Relaxed structures from a DFT study of SiMe3Cl adsorbed on bare C54-TiSi2(001)

They can include metastable forms and reference structures, such as a clean host or a free molecule. Learned potentials proposed many of the starting structures, and made any amorphous part.

A slab (3 C, 1 Cl, 9 H, 65 Si and 32 Ti atoms), relaxed in rev-vdW-DF2 with the first 48 atoms held:
110
Lattice="12.6175 0 0 -1.7729 12.5619 0 0 0 27.1512" pbc="T T F"
Si 4.99 0.255 5.028
Ti 2.255 0.785 5.028
Si 12.138 1.314 5.028
Si 9.5 1.826 5.028
Ti 6.765 2.355 5.028
Si 4.03 2.885 5.028
Si 1.392 3.396 5.028
Ti 11.275 3.926 5.028
Si 8.541 4.455 5.028
Si 5.902 4.967 5.028
Ti 3.168 5.496 5.028
Si 0.432 6.026 5.028
Si 10.412 6.536 5.028
Ti 7.678 7.066 5.028
Si 4.942 7.595 5.028
Si 2.305 8.107 5.028
Ti -0.43 8.636 5.028
Si 9.453 9.166 5.028
Si 6.814 9.677 5.028
Ti 4.08 10.207 5.028
Si 1.344 10.736 5.028
Si -1.293 11.247 5.028
Ti 8.59 11.777 5.028
Si 5.855 12.306 5.028
Ti 0 0 7.167
Si 9.883 0.53 7.167
Si 7.244 1.041 7.167
Ti 4.51 1.571 7.167
Si 1.775 2.1 7.167
Si 11.755 2.611 7.167
Ti 9.02 3.141 7.167
Si 6.285 3.67 7.167
Si 3.647 4.181 7.167
Ti 0.912 4.71 7.167
Si 10.795 5.24 7.167
Si 8.157 5.751 7.167
Ti 5.422 6.281 7.167
Si 2.688 6.811 7.167
Si 0.049 7.322 7.167
Ti 9.932 7.852 7.167
Si 7.197 8.381 7.167
Si 4.559 8.892 7.167
Ti 1.825 9.421 7.167
Si -0.91 9.951 7.167
Si 9.069 10.462 7.167
Ti 6.334 10.992 7.167
Si 3.6 11.521 7.167
Si 0.961 12.032 7.167
Ti 6.306 0.001 9.301
Si 3.565 0.579 9.341
Si 0.913 1.07 9.317
Si 8.125 2.054 9.296
Si 5.45 2.562 9.347
Ti 2.715 3.142 9.302
Si -0.032 3.719 9.344
Si 9.927 4.214 9.332
Si 4.51 5.219 9.321
Si 1.857 5.701 9.339
Ti -0.886 6.279 9.3
Si 6.323 7.368 9.297
Si 0.912 8.353 9.314
Si 10.875 8.842 9.342
Ti 8.138 9.422 9.296
Si 5.39 10.003 9.336
Si 2.733 10.493 9.315
Si 9.935 11.495 9.317
Si 7.28 11.981 9.333
Ti 10.823 1.567 9.378
Ti 7.218 4.713 9.395
Si 8.996 6.849 9.37
Ti 3.618 7.853 9.388
Ti 0.026 10.991 9.396
Ti 8.648 0.734 11.437
Si 7.754 3.162 11.403
Ti 5.056 3.898 11.445
Si 6.694 6.266 11.41
Ti 1.446 7.027 11.443
Ti 5.8 8.69 11.442
Ti 10.462 10.168 11.445
Ti 2.2 11.817 11.443
Si 11.341 0.076 11.463
Si 5.882 1.188 11.546
Si 3.157 1.949 11.536
Ti 0.384 2.396 11.452
Si 10.31 3.041 11.454
Si 2.283 4.34 11.535
Si -0.432 5.073 11.518
Ti 9.387 5.51 11.528
Si 4.144 6.362 11.469
Si 11.27 7.49 11.518
Si 8.559 8.245 11.538
Si 3.103 9.36 11.461
Si 0.56 9.479 11.463
Si 7.697 10.63 11.521
Si 4.972 11.365 11.53
Si -0.508 12.499 11.464
H 6.086 3.416 13.752
H 5.801 5.171 14.11
Cl 9.114 5.58 14.163
H 8.838 2.255 14.297
C 6.113 4.202 14.531
C 8.663 2.614 15.324
H 5.386 3.918 15.311
Si 7.824 4.275 15.293
H 8.026 1.878 15.841
H 9.633 2.662 15.839
H 7.309 6.107 16.887
C 7.779 5.115 16.958
H 8.791 5.241 17.367
H 7.195 4.509 17.668

A slab (3 C, 1 Cl, 9 H, 65 Si and 32 Ti atoms), relaxed in vdW-DF2 with the first 48 atoms held:
110
Lattice="12.8861 0 0 -1.8106 12.8293 0 0 0 27.729" pbc="T T F"
Si 5.096 0.261 5.135
Ti 2.303 0.802 5.135
Si 12.396 1.342 5.135
Si 9.702 1.865 5.135
Ti 6.909 2.405 5.135
Si 4.116 2.946 5.135
Si 1.421 3.468 5.135
Ti 11.515 4.009 5.135
Si 8.722 4.55 5.135
Si 6.028 5.072 5.135
Ti 3.235 5.613 5.135
Si 0.442 6.154 5.135
Si 10.634 6.676 5.135
Ti 7.841 7.217 5.135
Si 5.048 7.757 5.135
Si 2.354 8.28 5.135
Ti -0.44 8.82 5.135
Si 9.654 9.361 5.135
Si 6.959 9.883 5.135
Ti 4.166 10.424 5.135
Si 1.373 10.964 5.135
Si -1.321 11.486 5.135
Ti 8.773 12.027 5.135
Si 5.979 12.568 5.135
Ti 0 0 7.319
Si 10.093 0.541 7.319
Si 7.399 1.063 7.319
Ti 4.606 1.604 7.319
Si 1.813 2.144 7.319
Si 12.005 2.666 7.319
Ti 9.212 3.207 7.319
Si 6.419 3.749 7.319
Si 3.725 4.27 7.319
Ti 0.931 4.811 7.319
Si 11.025 5.352 7.319
Si 8.331 5.873 7.319
Ti 5.538 6.415 7.319
Si 2.745 6.956 7.319
Si 0.05 7.478 7.319
Ti 10.144 8.019 7.319
Si 7.35 8.559 7.319
Si 4.656 9.081 7.319
Ti 1.864 9.622 7.319
Si -0.929 10.163 7.319
Si 9.262 10.685 7.319
Ti 6.469 11.226 7.319
Si 3.677 11.766 7.319
Si 0.982 12.288 7.319
Si 0.859 1.118 9.437
Si 6.348 7.529 9.45
Si 1.001 8.512 9.428
Si 3.777 0.513 9.491
Si 8.404 2.095 9.452
Si 5.411 2.707 9.49
Si -0.069 3.841 9.476
Ti 7.367 4.813 9.51
Si 4.608 5.408 9.538
Si 1.924 5.787 9.477
Si 9.347 6.907 9.522
Si 10.972 9.118 9.488
Si 5.449 10.236 9.509
Si 2.803 10.649 9.531
Ti 0.019 11.231 9.532
Si 10.131 11.803 9.535
Si 7.494 12.213 9.512
Ti 6.449 0.035 9.583
Ti 11.086 1.583 9.574
Ti 2.76 3.176 9.587
Si 10.13 4.237 9.565
Ti -0.896 6.441 9.562
Ti 3.667 8.036 9.58
Ti 8.298 9.582 9.583
Si 7.064 2.726 11.344
Si 7.686 6.902 11.335
Si 2.098 0.479 11.446
Si -0.166 9.232 11.447
Ti 8.798 0.742 11.605
Ti 0.385 2.492 11.577
Ti 4.868 4.001 11.639
Ti 1.464 7.157 11.563
Ti 5.94 8.879 11.611
Ti 10.418 10.347 11.638
Ti 2.524 12.089 11.635
Si 10.293 2.968 11.685
Si 2.155 4.674 11.727
Si -0.314 4.988 11.704
Si 4.505 6.615 11.705
Si 2.575 9.51 11.748
Si 5.234 11.358 11.747
Si 12.276 0.099 11.759
Ti 9.854 5.58 11.754
Si 7.714 11.096 11.756
Si 11.845 7.139 12.424
Si 6.34 0.66 12.535
Si 2.882 2.566 12.546
Si 8.398 8.967 12.544
H 6.4 4.125 13.854
Cl 9.421 5.596 14.525
H 8.792 2.238 14.604
H 6.023 5.556 14.837
C 6.357 4.517 14.877
H 5.617 3.931 15.433
C 8.733 2.61 15.629
Si 8.051 4.356 15.674
H 9.733 2.566 16.067
H 8.08 1.936 16.194
C 8.104 5.114 17.392
H 7.765 6.152 17.376
H 9.115 5.09 17.805
H 7.449 4.553 18.066

A slab (3 C, 1 Cl, 9 H, 65 Si and 32 Ti atoms), relaxed in optB88-vdW with the first 48 atoms held:
110
Lattice="12.6778 0 0 -1.7814 12.6219 0 0 0 27.2808" pbc="T T F"
Si 5.014 0.257 5.052
Ti 2.265 0.789 5.052
Si 12.195 1.321 5.052
Si 9.545 1.835 5.052
Ti 6.797 2.366 5.052
Si 4.05 2.899 5.052
Si 1.398 3.412 5.052
Ti 11.329 3.945 5.052
Si 8.581 4.476 5.052
Si 5.93 4.99 5.052
Ti 3.183 5.522 5.052
Si 0.434 6.054 5.052
Si 10.462 6.568 5.052
Ti 7.714 7.1 5.052
Si 4.966 7.632 5.052
Si 2.316 8.146 5.052
Ti -0.433 8.677 5.052
Si 9.498 9.21 5.052
Si 6.847 9.723 5.052
Ti 4.099 10.256 5.052
Si 1.351 10.787 5.052
Si -1.299 11.3 5.052
Ti 8.631 11.833 5.052
Si 5.883 12.365 5.052
Ti 0 0 7.201
Si 9.93 0.532 7.201
Si 7.279 1.046 7.201
Ti 4.532 1.578 7.201
Si 1.783 2.11 7.201
Si 11.811 2.623 7.201
Ti 9.063 3.156 7.201
Si 6.315 3.688 7.201
Si 3.665 4.201 7.201
Ti 0.916 4.733 7.201
Si 10.847 5.265 7.201
Si 8.196 5.779 7.201
Ti 5.448 6.311 7.201
Si 2.701 6.843 7.201
Si 0.049 7.357 7.201
Ti 9.98 7.889 7.201
Si 7.231 8.421 7.201
Si 4.581 8.934 7.201
Ti 1.834 9.466 7.201
Si -0.914 9.999 7.201
Si 9.113 10.512 7.201
Ti 6.364 11.045 7.201
Si 3.617 11.576 7.201
Si 0.966 12.089 7.201
Si 0.817 1.094 9.32
Si 8.267 2.042 9.311
Si -0.049 3.732 9.346
Si 1.848 5.744 9.341
Si 6.373 7.354 9.328
Si 0.908 8.438 9.339
Ti 8.193 9.465 9.322
Si 5.436 10.024 9.34
Si 2.79 10.471 9.348
Si 3.741 0.494 9.365
Ti 10.872 1.576 9.43
Si 5.324 2.661 9.358
Si 9.945 4.223 9.414
Ti 7.246 4.733 9.41
Si 4.492 5.31 9.353
Ti 11.775 6.318 9.354
Si 9.047 6.872 9.412
Ti 3.638 7.885 9.357
Si 10.911 8.923 9.369
Ti 0.038 11.044 9.41
Si 10.009 11.575 9.399
Si 7.343 12.022 9.354
Ti 6.357 0.016 9.464
Ti 2.712 3.14 9.467
Si 2.158 0.582 11.22
Si 6.908 2.537 11.189
Si 6.814 6.228 11.429
Ti 1.346 7.088 11.417
Ti 5.905 8.68 11.436
Si 11.669 0.151 11.516
Ti 8.723 0.705 11.474
Ti 0.374 2.431 11.486
Si 10.07 3.009 11.504
Ti 4.916 4.056 11.48
Si -0.509 4.894 11.468
Si 4.191 6.573 11.505
Si 11.286 7.655 11.49
Si 8.588 8.264 11.542
Si 3.081 9.197 11.493
Si 0.473 9.568 11.478
Ti 10.398 10.184 11.511
Si 7.784 10.779 11.511
Si 5.297 11.159 11.54
Ti 2.396 11.722 11.484
Si 2.004 4.623 11.56
Ti 9.565 5.616 11.603
Si 6.158 0.54 12.312
Si 2.946 2.606 12.279
H 6.474 3.857 13.566
Cl 9.368 5.703 14.219
H 9.062 2.37 14.302
H 5.976 5.352 14.436
C 6.398 4.346 14.553
H 5.715 3.747 15.171
C 8.915 2.711 15.336
Si 8.085 4.374 15.348
H 9.894 2.746 15.829
H 8.287 1.974 15.854
C 8.053 5.183 17.027
H 7.623 6.19 16.971
H 9.06 5.26 17.453
H 7.436 4.588 17.714

The free adsorbate (3 C, 1 Cl, 9 H and 1 Si atoms), relaxed in optB88-vdW:
14
pbc="F F F"
Si -0.171 -0.363 0.062
C 1.608 -0.485 0.617
H 2.121 0.475 0.469
H 1.674 -0.744 1.68
H 2.148 -1.249 0.046
C -1.121 0.885 1.078
H -0.696 1.888 0.945
H -2.174 0.92 0.777
H -1.081 0.637 2.145
C -0.295 0.007 -1.765
H -1.34 0.033 -2.093
H 0.157 0.983 -1.988
H 0.228 -0.753 -2.358
Cl -1.057 -2.235 0.382

A slab (3 C, 1 Cl, 9 H, 65 Si and 32 Ti atoms), relaxed in rev-vdW-DF2 with the first 48 atoms held:
110
Lattice="12.6175 0 0 -1.7729 12.5619 0 0 0 27.1512" pbc="T T F"
Si 4.99 0.255 5.028
Ti 2.255 0.785 5.028
Si 12.138 1.314 5.028
Si 9.5 1.826 5.028
Ti 6.765 2.355 5.028
Si 4.03 2.885 5.028
Si 1.392 3.396 5.028
Ti 11.275 3.926 5.028
Si 8.541 4.455 5.028
Si 5.902 4.967 5.028
Ti 3.168 5.496 5.028
Si 0.432 6.026 5.028
Si 10.412 6.536 5.028
Ti 7.678 7.066 5.028
Si 4.942 7.595 5.028
Si 2.305 8.107 5.028
Ti -0.43 8.636 5.028
Si 9.453 9.166 5.028
Si 6.814 9.677 5.028
Ti 4.08 10.207 5.028
Si 1.344 10.736 5.028
Si -1.293 11.247 5.028
Ti 8.59 11.777 5.028
Si 5.855 12.306 5.028
Ti 0 0 7.167
Si 9.883 0.53 7.167
Si 7.244 1.041 7.167
Ti 4.51 1.571 7.167
Si 1.775 2.1 7.167
Si 11.755 2.611 7.167
Ti 9.02 3.141 7.167
Si 6.285 3.67 7.167
Si 3.647 4.181 7.167
Ti 0.912 4.71 7.167
Si 10.795 5.24 7.167
Si 8.157 5.751 7.167
Ti 5.422 6.281 7.167
Si 2.688 6.811 7.167
Si 0.049 7.322 7.167
Ti 9.932 7.852 7.167
Si 7.197 8.381 7.167
Si 4.559 8.892 7.167
Ti 1.825 9.421 7.167
Si -0.91 9.951 7.167
Si 9.069 10.462 7.167
Ti 6.334 10.992 7.167
Si 3.6 11.521 7.167
Si 0.961 12.032 7.167
Ti 6.3 0.003 9.345
Si 3.587 0.553 9.316
Si 0.903 1.049 9.317
Si 5.446 2.619 9.339
Si -0.032 3.731 9.319
Si 9.911 4.214 9.304
Ti 7.221 4.72 9.335
Si 4.499 5.234 9.341
Si 1.842 5.747 9.303
Ti 11.72 6.288 9.297
Si 8.988 6.848 9.342
Si 6.349 7.332 9.313
Ti 3.621 7.858 9.348
Si 0.894 8.364 9.308
Si 10.874 8.854 9.345
Ti 8.141 9.415 9.296
Si 5.42 9.951 9.309
Si 2.757 10.448 9.308
Si 9.926 11.492 9.312
Ti 10.828 1.567 9.399
Si 8.106 2.08 9.352
Ti 2.7 3.132 9.4
Ti 0.035 10.996 9.376
Si 7.264 12.007 9.377
Si 11.366 0.058 11.444
Si 5.697 1.363 11.422
Ti 0.333 2.393 11.398
Si 10.252 3.067 11.418
Si 7.685 3.3 11.444
Si 2.135 4.554 11.407
Si 6.74 6.143 11.436
Si 4.152 6.476 11.449
Ti 1.402 7.061 11.45
Si 0.527 9.529 11.443
Si 5.046 11.144 11.411
Ti 2.239 11.774 11.392
Ti 5.018 3.957 11.525
Si -0.478 5.047 11.512
Ti 9.408 5.517 11.46
Si 11.277 7.482 11.52
Si 8.589 8.18 11.499
Ti 5.868 8.65 11.457
Si 3.092 9.269 11.463
Ti 10.434 10.162 11.455
Si 7.706 10.649 11.504
Si -0.442 12.5 11.481
Ti 8.57 0.76 11.625
Si 3.082 1.822 11.672
H 5.663 3.368 13.726
H 4.405 4.694 13.733
Cl 8.562 0.769 13.906
Si 3.318 2.381 13.964
C 4.686 3.701 14.144
H 4.892 0.484 14.436
H 1.424 3.98 14.424
H 3.192 0.001 14.724
H 0.928 2.29 14.705
C 3.922 0.819 14.838
C 1.756 3.01 14.824
H 4.91 3.893 15.207
H 4.054 1.003 15.917
H 1.929 3.129 15.907

A slab (3 C, 1 Cl, 9 H, 65 Si and 32 Ti atoms), relaxed in vdW-DF2 with the first 48 atoms held:
110
Lattice="12.8861 0 0 -1.8106 12.8293 0 0 0 27.729" pbc="T T F"
Si 5.096 0.261 5.135
Ti 2.303 0.802 5.135
Si 12.396 1.342 5.135
Si 9.702 1.865 5.135
Ti 6.909 2.405 5.135
Si 4.116 2.946 5.135
Si 1.421 3.468 5.135
Ti 11.515 4.009 5.135
Si 8.722 4.55 5.135
Si 6.028 5.072 5.135
Ti 3.235 5.613 5.135
Si 0.442 6.154 5.135
Si 10.634 6.676 5.135
Ti 7.841 7.217 5.135
Si 5.048 7.757 5.135
Si 2.354 8.28 5.135
Ti -0.44 8.82 5.135
Si 9.654 9.361 5.135
Si 6.959 9.883 5.135
Ti 4.166 10.424 5.135
Si 1.373 10.964 5.135
Si -1.321 11.486 5.135
Ti 8.773 12.027 5.135
Si 5.979 12.568 5.135
Ti 0 0 7.319
Si 10.093 0.541 7.319
Si 7.399 1.063 7.319
Ti 4.606 1.604 7.319
Si 1.813 2.144 7.319
Si 12.005 2.666 7.319
Ti 9.212 3.207 7.319
Si 6.419 3.749 7.319
Si 3.725 4.27 7.319
Ti 0.931 4.811 7.319
Si 11.025 5.352 7.319
Si 8.331 5.873 7.319
Ti 5.538 6.415 7.319
Si 2.745 6.956 7.319
Si 0.05 7.478 7.319
Ti 10.144 8.019 7.319
Si 7.35 8.559 7.319
Si 4.656 9.081 7.319
Ti 1.864 9.622 7.319
Si -0.929 10.163 7.319
Si 9.262 10.685 7.319
Ti 6.469 11.226 7.319
Si 3.677 11.766 7.319
Si 0.982 12.288 7.319
Si 5.621 2.661 9.445
Ti 6.383 0.047 9.522
Si 3.631 0.6 9.531
Ti 11.064 1.585 9.507
Ti 2.811 3.186 9.509
Si -0.007 3.776 9.516
Si 10.247 4.203 9.487
Ti 7.439 4.824 9.52
Si 4.701 5.362 9.548
Si 1.886 5.822 9.458
Si 9.365 6.911 9.485
Si 6.372 7.537 9.463
Si 1.007 8.513 9.472
Si 10.948 9.107 9.487
Si 5.519 10.255 9.487
Ti 0.019 11.224 9.52
Si 10.04 11.804 9.492
Si 7.404 12.293 9.521
Si 0.974 1.034 9.555
Si 8.235 2.122 9.603
Ti -0.871 6.407 9.607
Ti 3.699 8.015 9.579
Ti 8.284 9.594 9.57
Si 2.711 10.652 9.566
Si 7.814 7.109 11.341
Si -0.441 8.903 11.393
Si 4.067 1.809 11.642
Ti 5.334 3.978 11.579
Si 2.562 4.745 11.565
Ti 9.783 5.512 11.598
Ti 1.552 7.178 11.607
Ti 5.824 8.867 11.622
Ti 10.428 10.457 11.614
Si 7.461 11.032 11.636
Si 4.906 11.379 11.601
Ti 2.184 12.014 11.639
Si 11.552 0.181 11.67
Ti 0.443 2.373 11.655
Si 10.461 2.974 11.651
Si 7.94 3.365 11.699
Si 2.947 9.516 11.741
Si -0.662 12.471 11.675
Si 0.041 4.913 11.783
Si 4.486 6.476 11.775
Ti 8.788 0.777 11.878
Si 11.864 6.856 12.558
Si 8.364 9.092 12.626
Si 2.309 1.088 13.119
Cl 8.444 0.671 14.171
H 2.754 11.265 14.479
H -0.293 10.744 14.829
H 3.479 12.805 14.978
Si 2.773 0.055 15.228
C 2.689 12.085 15.206
H -1.368 11.973 15.515
C -0.357 11.557 15.559
H 2.91 11.65 16.187
H 3.463 2.169 16.39
C 2.72 1.389 16.576
H 1.737 1.866 16.624
H -0.217 11.124 16.555
H 2.933 0.949 17.555

A slab (3 C, 1 Cl, 9 H, 65 Si and 32 Ti atoms), relaxed in optB88-vdW with the first 48 atoms held:
110
Lattice="12.6778 0 0 -1.7814 12.6219 0 0 0 27.2808" pbc="T T F"
Si 5.014 0.257 5.052
Ti 2.265 0.789 5.052
Si 12.195 1.321 5.052
Si 9.545 1.835 5.052
Ti 6.797 2.366 5.052
Si 4.05 2.899 5.052
Si 1.398 3.412 5.052
Ti 11.329 3.945 5.052
Si 8.581 4.476 5.052
Si 5.93 4.99 5.052
Ti 3.183 5.522 5.052
Si 0.434 6.054 5.052
Si 10.462 6.568 5.052
Ti 7.714 7.1 5.052
Si 4.966 7.632 5.052
Si 2.316 8.146 5.052
Ti -0.433 8.677 5.052
Si 9.498 9.21 5.052
Si 6.847 9.723 5.052
Ti 4.099 10.256 5.052
Si 1.351 10.787 5.052
Si -1.299 11.3 5.052
Ti 8.631 11.833 5.052
Si 5.883 12.365 5.052
Ti 0 0 7.201
Si 9.93 0.532 7.201
Si 7.279 1.046 7.201
Ti 4.532 1.578 7.201
Si 1.783 2.11 7.201
Si 11.811 2.623 7.201
Ti 9.063 3.156 7.201
Si 6.315 3.688 7.201
Si 3.665 4.201 7.201
Ti 0.916 4.733 7.201
Si 10.847 5.265 7.201
Si 8.196 5.779 7.201
Ti 5.448 6.311 7.201
Si 2.701 6.843 7.201
Si 0.049 7.357 7.201
Ti 9.98 7.889 7.201
Si 7.231 8.421 7.201
Si 4.581 8.934 7.201
Ti 1.834 9.466 7.201
Si -0.914 9.999 7.201
Si 9.113 10.512 7.201
Ti 6.364 11.045 7.201
Si 3.617 11.576 7.201
Si 0.966 12.089 7.201
Si 3.6 0.558 9.338
Si 9.955 4.232 9.346
Si 1.853 5.766 9.344
Ti 11.775 6.316 9.33
Si 6.377 7.37 9.348
Si 0.9 8.403 9.345
Ti 8.181 9.46 9.326
Si 5.445 10.007 9.345
Si 2.763 10.502 9.344
Ti 6.326 0.006 9.392
Si 0.896 1.062 9.356
Ti 10.879 1.572 9.447
Si 8.153 2.078 9.389
Si 5.473 2.625 9.367
Si -0.034 3.757 9.354
Ti 7.255 4.74 9.389
Si 4.526 5.255 9.37
Si 9.034 6.891 9.393
Ti 3.636 7.897 9.413
Si 10.925 8.886 9.39
Ti 0.032 11.052 9.429
Si 9.977 11.546 9.354
Si 7.301 12.055 9.42
Ti 2.714 3.146 9.454
Ti 0.318 2.417 11.43
Ti 2.219 11.843 11.409
Si 11.428 0.037 11.497
Si 5.67 1.384 11.459
Si 10.289 3.093 11.468
Si 7.732 3.266 11.484
Ti 5.073 3.977 11.534
Si 2.127 4.58 11.46
Ti 9.449 5.547 11.495
Si 6.784 6.219 11.481
Si 4.204 6.456 11.489
Ti 1.431 7.099 11.477
Ti 5.883 8.697 11.482
Si 3.078 9.369 11.515
Si 0.52 9.542 11.49
Ti 10.486 10.2 11.488
Si 5.078 11.192 11.453
Si -0.454 12.611 11.528
Si -0.478 5.093 11.579
Si 11.363 7.454 11.606
Si 8.609 8.262 11.569
Si 7.749 10.67 11.561
Ti 8.624 0.751 11.666
Si 3.094 1.833 11.772
H 5.629 3.346 13.839
H 4.364 4.651 13.822
Cl 8.586 0.74 13.953
Si 3.311 2.345 14.075
C 4.659 3.679 14.26
H 4.893 0.455 14.532
H 1.38 3.9 14.502
H 0.918 2.206 14.788
H 1.421 12.58 14.816
C 3.923 0.78 14.936
C 1.726 2.942 14.913
H 4.878 3.896 15.316
H 4.055 0.953 16.013
H 1.881 3.075 15.994

A slab (64 Si and 32 Ti atoms), relaxed in vdW-DF2 with the first 48 atoms held:
96
Lattice="12.8861 0 0 -1.8106 12.8293 0 0 0 27.729" pbc="T T F"
Si 5.096 0.261 5.135
Ti 2.303 0.802 5.135
Si 12.396 1.342 5.135
Si 9.702 1.865 5.135
Ti 6.909 2.405 5.135
Si 4.116 2.946 5.135
Si 1.421 3.468 5.135
Ti 11.515 4.009 5.135
Si 8.722 4.55 5.135
Si 6.028 5.072 5.135
Ti 3.235 5.613 5.135
Si 0.442 6.154 5.135
Si 10.634 6.676 5.135
Ti 7.841 7.217 5.135
Si 5.048 7.757 5.135
Si 2.354 8.28 5.135
Ti -0.44 8.82 5.135
Si 9.654 9.361 5.135
Si 6.959 9.883 5.135
Ti 4.166 10.424 5.135
Si 1.373 10.964 5.135
Si -1.321 11.486 5.135
Ti 8.773 12.027 5.135
Si 5.979 12.568 5.135
Ti 0 0 7.319
Si 10.093 0.541 7.319
Si 7.399 1.063 7.319
Ti 4.606 1.604 7.319
Si 1.813 2.144 7.319
Si 12.005 2.666 7.319
Ti 9.212 3.207 7.319
Si 6.419 3.749 7.319
Si 3.725 4.27 7.319
Ti 0.931 4.811 7.319
Si 11.025 5.352 7.319
Si 8.331 5.873 7.319
Ti 5.538 6.415 7.319
Si 2.745 6.956 7.319
Si 0.05 7.478 7.319
Ti 10.144 8.019 7.319
Si 7.35 8.559 7.319
Si 4.656 9.081 7.319
Ti 1.864 9.622 7.319
Si -0.929 10.163 7.319
Si 9.262 10.685 7.319
Ti 6.469 11.226 7.319
Si 3.677 11.766 7.319
Si 0.982 12.288 7.319
Si 0.856 1.117 9.437
Si 1.013 8.508 9.441
Si 3.776 0.508 9.491
Si 8.392 2.096 9.457
Si 5.43 2.7 9.493
Si -0.064 3.838 9.481
Si 10.134 4.221 9.539
Ti 7.374 4.812 9.511
Si 4.61 5.399 9.538
Si 1.928 5.788 9.483
Si 9.317 6.923 9.497
Si 6.363 7.524 9.455
Si 10.972 9.113 9.489
Si 5.453 10.24 9.504
Si 2.798 10.646 9.535
Ti 0.023 11.228 9.529
Si 10.133 11.804 9.532
Si 7.491 12.213 9.511
Ti 6.449 0.033 9.581
Ti 11.076 1.592 9.587
Ti 2.767 3.175 9.578
Ti -0.905 6.447 9.576
Ti 3.68 8.027 9.587
Ti 8.298 9.589 9.58
Si 2.072 0.443 11.446
Si 7.103 2.756 11.39
Si 7.636 6.858 11.398
Si -0.217 9.173 11.435
Ti 8.812 0.743 11.61
Ti 0.391 2.481 11.576
Ti 4.871 3.98 11.636
Ti 9.872 5.635 11.636
Ti 1.47 7.146 11.582
Ti 5.933 8.881 11.605
Ti 10.41 10.356 11.635
Ti 2.524 12.088 11.636
Si 12.21 0.111 11.747
Si 10.22 3.025 11.714
Si 2.168 4.661 11.721
Si -0.302 4.967 11.716
Si 4.561 6.589 11.716
Si 2.614 9.497 11.741
Si 5.23 11.366 11.742
Si 7.702 11.083 11.754
Si 6.339 0.672 12.519
Si 2.885 2.536 12.514
Si 11.857 7.086 12.51
Si 8.404 8.946 12.521

A slab (64 Si and 32 Ti atoms), relaxed in optB88-vdW with the first 48 atoms held:
96
Lattice="12.6778 0 0 -1.7814 12.6219 0 0 0 27.2808" pbc="T T F"
Si 5.014 0.257 5.052
Ti 2.265 0.789 5.052
Si 12.195 1.321 5.052
Si 9.545 1.835 5.052
Ti 6.797 2.366 5.052
Si 4.05 2.899 5.052
Si 1.398 3.412 5.052
Ti 11.329 3.945 5.052
Si 8.581 4.476 5.052
Si 5.93 4.99 5.052
Ti 3.183 5.522 5.052
Si 0.434 6.054 5.052
Si 10.462 6.568 5.052
Ti 7.714 7.1 5.052
Si 4.966 7.632 5.052
Si 2.316 8.146 5.052
Ti -0.433 8.677 5.052
Si 9.498 9.21 5.052
Si 6.847 9.723 5.052
Ti 4.099 10.256 5.052
Si 1.351 10.787 5.052
Si -1.299 11.3 5.052
Ti 8.631 11.833 5.052
Si 5.883 12.365 5.052
Ti 0 0 7.201
Si 9.93 0.532 7.201
Si 7.279 1.046 7.201
Ti 4.532 1.578 7.201
Si 1.783 2.11 7.201
Si 11.811 2.623 7.201
Ti 9.063 3.156 7.201
Si 6.315 3.688 7.201
Si 3.665 4.201 7.201
Ti 0.916 4.733 7.201
Si 10.847 5.265 7.201
Si 8.196 5.779 7.201
Ti 5.448 6.311 7.201
Si 2.701 6.843 7.201
Si 0.049 7.357 7.201
Ti 9.98 7.889 7.201
Si 7.231 8.421 7.201
Si 4.581 8.934 7.201
Ti 1.834 9.466 7.201
Si -0.914 9.999 7.201
Si 9.113 10.512 7.201
Ti 6.364 11.045 7.201
Si 3.617 11.576 7.201
Si 0.966 12.089 7.201
Si 0.813 1.1 9.317
Si 8.251 2.05 9.316
Si -0.05 3.736 9.349
Si 4.495 5.302 9.348
Si 1.845 5.747 9.342
Ti 11.769 6.316 9.349
Si 6.372 7.343 9.342
Si 0.91 8.437 9.341
Ti 8.189 9.464 9.341
Si 5.436 10.029 9.342
Si 2.787 10.475 9.348
Si 3.734 0.496 9.365
Ti 10.87 1.578 9.445
Si 5.332 2.659 9.365
Si 9.951 4.201 9.399
Ti 7.249 4.735 9.411
Si 9.043 6.87 9.373
Ti 3.64 7.888 9.359
Si 10.913 8.917 9.37
Ti 0.034 11.044 9.41
Si 10.007 11.576 9.397
Si 7.336 12.035 9.353
Ti 6.354 0.014 9.461
Ti 2.712 3.14 9.463
Si 2.14 0.573 11.222
Si 6.929 2.58 11.225
Ti 1.36 7.093 11.426
Ti 5.909 8.683 11.431
Si 11.687 0.131 11.52
Ti 8.709 0.721 11.482
Ti 0.363 2.432 11.483
Si 10.055 3.031 11.526
Ti 4.898 4.048 11.482
Si -0.508 4.917 11.485
Ti 9.569 5.62 11.508
Si 6.805 6.207 11.473
Si 4.19 6.561 11.488
Si 11.32 7.632 11.497
Si 8.621 8.175 11.507
Si 3.086 9.21 11.487
Si 0.476 9.572 11.474
Ti 10.388 10.168 11.51
Si 7.786 10.831 11.495
Si 5.294 11.164 11.549
Ti 2.388 11.726 11.484
Si 1.993 4.617 11.553
Si 6.136 0.557 12.27
Si 2.932 2.597 12.27
